Relaxed point defects in InMo3Re3Te6Se2 (R3)

Each is one defect in a periodic cell, named by the atoms that it adds and removes. Nearby atoms may have rearranged, and its site needn't be the most stable one. Unless it was free, the lattice is the bulk crystal's, which may come from another functional.

One interstitial H atom (HIn9Mo27Re27Se18Te54, charge +1), relaxed in r2SCAN+rVV10:
136
Lattice="5.0609 -8.7657 12.1908 -10.1218 0 12.1908 -5.0609 -8.7657 -12.1908" pbc="T T T"
In -5.063 -8.769 -12.171
Se -5.061 -8.765 -9.258
Mo -5.91 -10.079 -7.291
Mo -3.498 -8.848 -7.29
Mo -5.771 -7.371 -7.292
Te -3.683 -11.703 -7.19
Te -8.289 -8.488 -7.197
Te -3.202 -6.107 -7.191
H -5.061 -8.766 -6.186
Re -4.354 -10.164 -5.005
Re -6.626 -8.679 -5.007
Re -4.208 -7.453 -5.007
Te -3.185 -11.937 -3.121
Te -8.742 -8.803 -3.125
Se -5.061 -8.766 -3.067
Te -3.248 -5.554 -3.13
Te -1.889 -14.857 -1.019
Re -4.232 -13.319 -0.976
Te -6.435 -11.732 -1.014
Te -11.927 -8.468 -1.024
Te -1.81 -8.469 -1.02
Re -9.423 -7.21 -0.977
Te -6.949 -6.095 -1.012
Re -1.533 -5.768 -0.98
Te -1.378 -2.969 -1.023
In -5.064 -8.769 0.045
Mo -0.822 -12.977 0.861
Mo -8.598 -11.76 0.866
Te -3.239 -11.414 0.935
Mo -10.825 -10.328 0.86
Mo -0.7 -10.33 0.863
Te -8.264 -9.017 0.941
Te -3.673 -5.865 0.938
Mo -5.882 -4.208 0.864
Mo -3.534 -2.994 0.862
Se -5.061 -14.611 0.991
Se -10.12 -5.847 0.99
Se -0.003 -5.847 0.99
Se -5.06 -8.763 2.935
Te -1.826 -14.31 3.039
Te -11.485 -8.796 3.042
Te -1.375 -8.815 3.047
Te -6.866 -5.545 3.044
Te -1.881 -3.19 3.044
Re -9.43 -13.052 3.086
Re 0.694 -13.055 3.081
Te -6.954 -11.935 3.051
Re -11.651 -11.606 3.08
Re -1.528 -11.61 3.087
Re -9.294 -10.402 3.09
Re 0.83 -10.405 3.085
Re -4.365 -4.287 3.089
Re -6.587 -2.841 3.084
Re -4.229 -1.637 3.081
In -5.078 -14.606 4.093
In -0.001 -5.862 4.093
In -10.113 -5.836 4.092
Mo -5.883 -10.052 4.928
Mo -3.535 -8.838 4.93
Mo -5.761 -7.406 4.927
Te -8.264 -14.86 5
Te -3.672 -11.708 5.002
Te -8.3 -8.492 4.996
Te 1.822 -8.492 4.993
Te -3.203 -6.094 5.005
Te -8.734 -2.942 4.996
Se -10.126 -11.692 5.057
Se 0.004 -11.693 5.056
Se -5.06 -2.921 5.056
Se -5.056 -14.605 6.993
Se -10.123 -5.847 6.993
Se -0.006 -5.837 6.994
Te -1.368 -14.66 7.109
Te -6.869 -11.388 7.108
Te -12.019 -9.018 7.115
Te -1.891 -9.016 7.116
Re -6.589 -8.686 7.148
Te -6.436 -5.89 7.11
Te -1.805 -2.616 7.109
Re -4.367 -10.13 7.151
Re -4.232 -7.48 7.151
In -10.112 -11.693 8.161
In -0.007 -11.677 8.16
In -5.073 -2.935 8.161
Mo -5.879 -15.897 8.985
Mo -3.535 -14.681 8.994
Mo -5.758 -13.251 8.987
Mo -10.942 -7.131 8.992
Mo -0.824 -7.127 8.989
Mo -8.598 -5.918 8.99
Mo 1.524 -5.912 8.987
Mo -10.824 -4.487 8.983
Mo -0.702 -4.484 8.993
Te -8.298 -14.339 9.057
Te -3.202 -11.938 9.066
Te -8.732 -8.786 9.065
Se -5.062 -8.768 9.121
Te 1.389 -8.783 9.06
Te -3.24 -5.571 9.062
Te -8.266 -3.173 9.062
Se -10.122 -11.686 11.059
Se -0.001 -11.685 11.059
Se -5.062 -2.92 11.06
Re -6.587 -14.532 11.208
Re -4.229 -13.325 11.212
Te -6.435 -11.737 11.173
Te -1.804 -8.465 11.171
Re -9.429 -7.209 11.212
Re 0.696 -7.205 11.211
Te -6.955 -6.091 11.176
Re -1.528 -5.763 11.211
Re -9.296 -4.559 11.21
In -5.064 -8.768 12.22
Te -8.735 -14.634 13.122
Mo -8.597 -11.762 13.054
Te -3.238 -11.414 13.123
Mo -0.699 -10.329 13.052
Te -8.265 -9.018 13.129
Te 1.861 -9.016 13.126
Te -3.674 -5.864 13.127
Mo -5.885 -4.207 13.054
Te -8.303 -2.647 13.121
Se -5.062 -8.763 15.119
Te -6.952 -11.939 15.238
Te -1.372 -8.813 15.236
Te -6.87 -5.543 15.233
Mo -5.883 -10.051 17.114
Mo -3.536 -8.838 17.115
Mo -5.761 -7.406 17.113
Te -6.868 -11.39 19.293
Re -4.366 -10.13 19.337
Te -1.889 -9.016 19.299
Re -6.59 -8.686 19.335
Re -4.232 -7.479 19.337
Te -6.436 -5.889 19.296
Se -5.061 -8.768 21.306

One interstitial H atom (HIn9Mo27Re27Se18Te54, charge -1), relaxed in r2SCAN+rVV10:
136
Lattice="5.0609 -8.7657 12.1908 -10.1218 0 12.1908 -5.0609 -8.7657 -12.1908" pbc="T T T"
In -5.081 -8.774 -12.13
Se -5.091 -8.875 -9.216
Mo -5.895 -10.151 -7.184
Mo -3.531 -8.9 -7.246
Te -8.308 -8.542 -7.177
Mo -5.764 -7.499 -7.226
Te -3.233 -6.142 -7.192
Te -3.66 -11.757 -7.149
Re -4.209 -10.204 -4.96
Re -6.575 -8.813 -5.027
Re -4.219 -7.54 -5.025
H -5.146 -11.55 -4.422
Te -2.969 -11.915 -3.082
Te -8.737 -8.793 -3.102
Se -5.04 -8.847 -3.06
Te -3.25 -5.6 -3.134
Te -6.438 -11.698 -1.054
Te -1.894 -14.841 -1.034
Re -4.23 -13.282 -1.033
Te -11.944 -8.466 -1.016
Te -1.803 -8.476 -1.02
Re -9.442 -7.209 -0.966
Te -6.962 -6.105 -1.013
Re -1.539 -5.77 -0.982
Te -1.393 -2.968 -1.013
In -5.065 -8.768 0.028
Mo -5.904 -4.206 0.846
Mo -0.82 -12.985 0.871
Mo -8.598 -11.75 0.852
Te -3.23 -11.414 0.926
Mo -10.825 -10.33 0.856
Mo -0.692 -10.339 0.867
Te -8.272 -9.011 0.944
Te -3.693 -5.863 0.922
Mo -3.555 -2.993 0.858
Se -5.06 -14.559 0.954
Se -10.135 -5.831 0.996
Se -0.014 -5.848 0.993
Se -5.067 -8.762 2.928
Te -6.952 -11.933 3.04
Te -11.51 -8.826 3.045
Te -6.896 -5.544 3.03
Te -1.787 -14.341 3.062
Re -9.427 -13.054 3.071
Re 0.698 -13.066 3.093
Re -11.656 -11.62 3.078
Re -1.524 -11.623 3.086
Re -9.3 -10.406 3.083
Re 0.834 -10.413 3.094
Te -1.374 -8.828 3.051
Re -4.394 -4.293 3.074
Te -1.922 -3.187 3.059
Re -6.62 -2.84 3.06
Re -4.252 -1.642 3.075
In -5.054 -14.627 4.082
In -10.149 -5.861 4.102
In -0.01 -5.85 4.087
Mo -5.885 -10.05 4.924
Mo -3.541 -8.836 4.922
Mo -5.767 -7.403 4.921
Te -8.265 -14.861 4.987
Se -10.129 -11.702 5.049
Te -3.675 -11.711 4.993
Te -8.304 -8.497 4.997
Te 1.814 -8.486 4.988
Te -3.214 -6.093 4.988
Te -8.75 -2.941 4.992
Se -5.108 -2.929 5.031
Se 0 -11.703 5.061
Se -5.067 -14.621 6.995
Se -10.132 -5.832 6.995
Se -0.004 -5.784 6.966
Te -1.384 -14.747 7.145
Te -6.862 -11.387 7.108
Re -4.361 -10.127 7.142
Te -11.934 -9 7.084
Te -1.889 -8.997 7.104
Re -6.588 -8.685 7.147
Re -4.233 -7.471 7.14
Te -6.442 -5.882 7.11
Te -2.256 -2.714 7.051
In -5.19 -2.89 8.09
In -10.046 -11.679 8.163
In -0.013 -11.71 8.151
Mo -0.77 -4.402 8.906
Mo -5.892 -15.901 8.996
Mo -3.55 -14.7 8.999
Mo -5.768 -13.257 8.987
Te -3.207 -11.952 9.049
Te 1.368 -8.742 9.026
Mo -10.943 -7.136 8.988
Mo -0.832 -7.07 8.956
Mo -8.608 -5.908 8.992
Mo 1.522 -5.857 8.961
Mo -10.841 -4.486 8.993
Te -8.307 -14.341 9.056
Te -8.719 -8.781 9.067
Se -5.051 -8.763 9.113
Te -3.266 -5.551 9.053
Te -8.302 -3.173 9.062
Se -0.01 -11.683 11.046
Se -5.058 -2.91 11.04
Se -10.099 -11.7 11.073
Te -1.799 -8.429 11.146
Re -6.601 -14.529 11.212
Re -4.239 -13.323 11.21
Te -6.44 -11.734 11.172
Re -9.432 -7.208 11.216
Re 0.686 -7.162 11.174
Te -6.96 -6.084 11.173
Re -1.532 -5.716 11.175
Re -9.311 -4.557 11.214
In -5.064 -8.756 12.211
Mo -0.715 -10.322 13.036
Mo -5.881 -4.203 13.037
Te -8.742 -14.647 13.131
Mo -8.587 -11.773 13.068
Te -3.255 -11.402 13.097
Te -8.262 -9.025 13.132
Te 1.835 -9.005 13.116
Te -3.669 -5.854 13.103
Te -8.304 -2.653 13.118
Se -5.069 -8.773 15.113
Te -1.386 -8.809 15.227
Te -6.865 -5.553 15.212
Te -6.949 -11.952 15.253
Mo -5.896 -10.051 17.114
Mo -3.545 -8.839 17.112
Mo -5.767 -7.405 17.1
Te -6.885 -11.38 19.303
Re -4.381 -10.125 19.336
Te -1.905 -9.009 19.303
Re -6.599 -8.673 19.326
Re -4.24 -7.472 19.327
Te -6.44 -5.882 19.274
Se -5.074 -8.752 21.304

One interstitial H atom (HIn9Mo27Re27Se18Te54, atomic moments summing to 0.8 μB), relaxed in r2SCAN+rVV10:
136
Lattice="5.0609 -8.7657 12.1908 -10.1218 0 12.1908 -5.0609 -8.7657 -12.1908" pbc="T T T"
In -5.07 -8.774 -12.148
Se -5.082 -8.823 -9.238
Mo -3.542 -8.88 -7.256
Te -3.673 -11.737 -7.168
Mo -5.9 -10.107 -7.227
Te -8.309 -8.508 -7.193
Mo -5.766 -7.457 -7.246
Te -3.223 -6.128 -7.193
Re -4.283 -10.184 -4.988
Re -6.593 -8.753 -5.036
Re -4.231 -7.52 -5.034
H -5.185 -11.554 -4.283
Te -3.037 -11.935 -3.081
Te -8.739 -8.79 -3.111
Se -5.057 -8.812 -3.066
Te -3.247 -5.591 -3.136
Te -1.889 -14.856 -1.02
Re -4.223 -13.299 -1.001
Te -6.429 -11.709 -1.038
Te -11.938 -8.465 -1.02
Te -1.808 -8.473 -1.02
Re -9.435 -7.207 -0.972
Te -6.957 -6.099 -1.014
Re -1.535 -5.769 -0.984
Te -1.385 -2.97 -1.021
In -5.066 -8.763 0.033
Mo -0.819 -12.979 0.866
Mo -8.596 -11.753 0.855
Te -3.234 -11.412 0.932
Mo -10.826 -10.328 0.856
Mo -0.695 -10.334 0.863
Te -8.27 -9.011 0.942
Te -3.684 -5.861 0.927
Mo -5.894 -4.204 0.851
Mo -3.546 -2.991 0.858
Se -5.061 -14.584 0.97
Se -10.129 -5.835 0.993
Se -0.007 -5.847 0.988
Se -5.062 -8.759 2.929
Te -6.952 -11.931 3.043
Te -11.506 -8.82 3.045
Te -1.373 -8.82 3.046
Te -6.883 -5.542 3.033
Te -1.904 -3.182 3.048
Te -1.796 -14.327 3.053
Re -9.426 -13.053 3.074
Re 0.697 -13.06 3.088
Re -11.655 -11.616 3.077
Re -1.525 -11.616 3.085
Re -9.298 -10.404 3.082
Re 0.833 -10.408 3.088
Re -4.38 -4.288 3.078
Re -6.605 -2.838 3.067
Re -4.242 -1.638 3.077
In -5.062 -14.61 4.087
In -10.137 -5.853 4.096
In -0.004 -5.855 4.084
Mo -5.881 -10.048 4.923
Mo -3.535 -8.835 4.923
Mo -5.763 -7.401 4.921
Te -8.262 -14.861 4.989
Se -10.127 -11.698 5.049
Te -3.671 -11.707 4.996
Te -8.3 -8.494 4.994
Te 1.82 -8.488 4.988
Te -3.205 -6.093 4.99
Te -8.741 -2.942 4.993
Se -5.086 -2.927 5.042
Se 0.002 -11.698 5.058
Se -5.062 -14.613 6.994
Se -10.132 -5.845 6.992
Se 0.008 -5.802 6.977
Te -2.132 -2.655 7.041
Te -1.378 -14.705 7.127
Te -6.859 -11.386 7.105
Re -4.36 -10.124 7.145
Te -11.978 -9.02 7.098
Te -1.886 -9.001 7.107
Re -6.585 -8.682 7.146
Re -4.229 -7.472 7.14
Te -6.436 -5.881 7.107
In -5.155 -2.9 8.126
In -10.053 -11.685 8.155
In -0.007 -11.701 8.153
Mo -0.723 -4.429 8.941
Mo -5.887 -15.897 8.991
Mo -3.543 -14.689 8.995
Mo -5.763 -13.252 8.986
Te 1.378 -8.76 9.041
Mo -10.946 -7.137 8.989
Mo -0.821 -7.09 8.966
Mo -8.604 -5.915 8.987
Mo 1.535 -5.886 8.974
Te -3.243 -5.552 9.049
Mo -10.835 -4.49 8.986
Te -8.301 -14.338 9.054
Te -3.204 -11.943 9.055
Te -8.725 -8.785 9.064
Se -5.052 -8.76 9.115
Te -8.284 -3.172 9.06
Se -0.006 -11.68 11.049
Se -5.058 -2.913 11.046
Se -10.109 -11.69 11.064
Re -6.596 -14.527 11.21
Re -4.235 -13.321 11.21
Te -6.437 -11.732 11.17
Te -1.798 -8.44 11.151
Re -9.43 -7.21 11.212
Re 0.693 -7.182 11.191
Te -6.956 -6.091 11.171
Re -1.525 -5.731 11.187
Re -9.302 -4.559 11.209
In -5.063 -8.76 12.214
Mo -0.707 -10.321 13.041
Mo -5.881 -4.205 13.04
Te -8.737 -14.64 13.128
Mo -8.59 -11.767 13.06
Te -3.247 -11.404 13.105
Te -8.262 -9.021 13.129
Te 1.849 -9.009 13.121
Te -3.668 -5.857 13.108
Te -8.303 -2.652 13.116
Se -5.063 -8.769 15.115
Te -6.95 -11.945 15.247
Te -1.379 -8.808 15.228
Te -6.865 -5.55 15.218
Mo -5.888 -10.051 17.113
Mo -3.537 -8.839 17.112
Mo -5.762 -7.406 17.104
Te -6.874 -11.383 19.298
Re -4.371 -10.126 19.335
Te -1.892 -9.015 19.299
Re -6.592 -8.679 19.329
Re -4.233 -7.475 19.331
Te -6.433 -5.882 19.282
Se -5.066 -8.759 21.304
